Relaxed crystal structures

CsVBr3 (P63/mmc), relaxed in HSE06:
{"group": "P6_3/mmc", "cell": {"a": 7.755, "c": 6.402}, "sites": [["Cs", "2c", "1/3", "2/3", 0.25], ["V", "2a", 0, 0, 0], ["Br", "6h", 0.8431, 0.6862, 0.25]]}

Cs3Mo2Br9 (R3m), relaxed in r2SCAN+rVV10:
{"group": "R3m", "cell": {"a": 7.568, "c": 27.629}, "sites": [["Cs", "3a", 0, 0, 0.996], ["Cs", "3a", 0, 0, 0.2326], ["Cs", "3a", 0, 0, 0.7817], ["Mo", "3a", 0, 0, 0.3959], ["Mo", "3a", 0, 0, 0.5023], ["Br", "9b", 0.1601, 0.8399, 0.3429], ["Br", "9b", 0.8324, 0.1676, 0.449], ["Br", "9b", 0.1614, 0.8386, 0.5543]]}

Cs2Co2O5 (Cccm), relaxed in r2SCAN+rVV10:
{"group": "Cccm", "cell": {"a": 7.793, "b": 14.944, "c": 5.957}, "sites": [["Cs", "8l", 0.1511, 0.6241, 0], ["Co", "8l", 0.1271, 0.1491, 0], ["O", "4e", 0.25, 0.25, 0], ["O", "8h", 0, 0.1516, 0.25], ["O", "8l", 0.2234, 0.4341, 0]]}

Cs3Co2O5 (Ama2), relaxed in r2SCAN+rVV10:
{"group": "Ama2", "cell": {"a": 5.916, "b": 20.465, "c": 6.88}, "sites": [["Cs", "4b", 0.25, 0.0743, 0.563], ["Cs", "4b", 0.25, 0.2737, 0.6878], ["Cs", "4b", 0.25, 0.4434, 0.5976], ["Co", "4b", 0.25, 0.16, 0.0189], ["Co", "4b", 0.25, 0.3278, 0.1973], ["O", "4b", 0.25, 0.0868, 0.1427], ["O", "4b", 0.25, 0.2423, 0.121], ["O", "4b", 0.25, 0.3829, 0.0029], ["O", "8c", 0.0018, 0.3422, 0.3436]]}
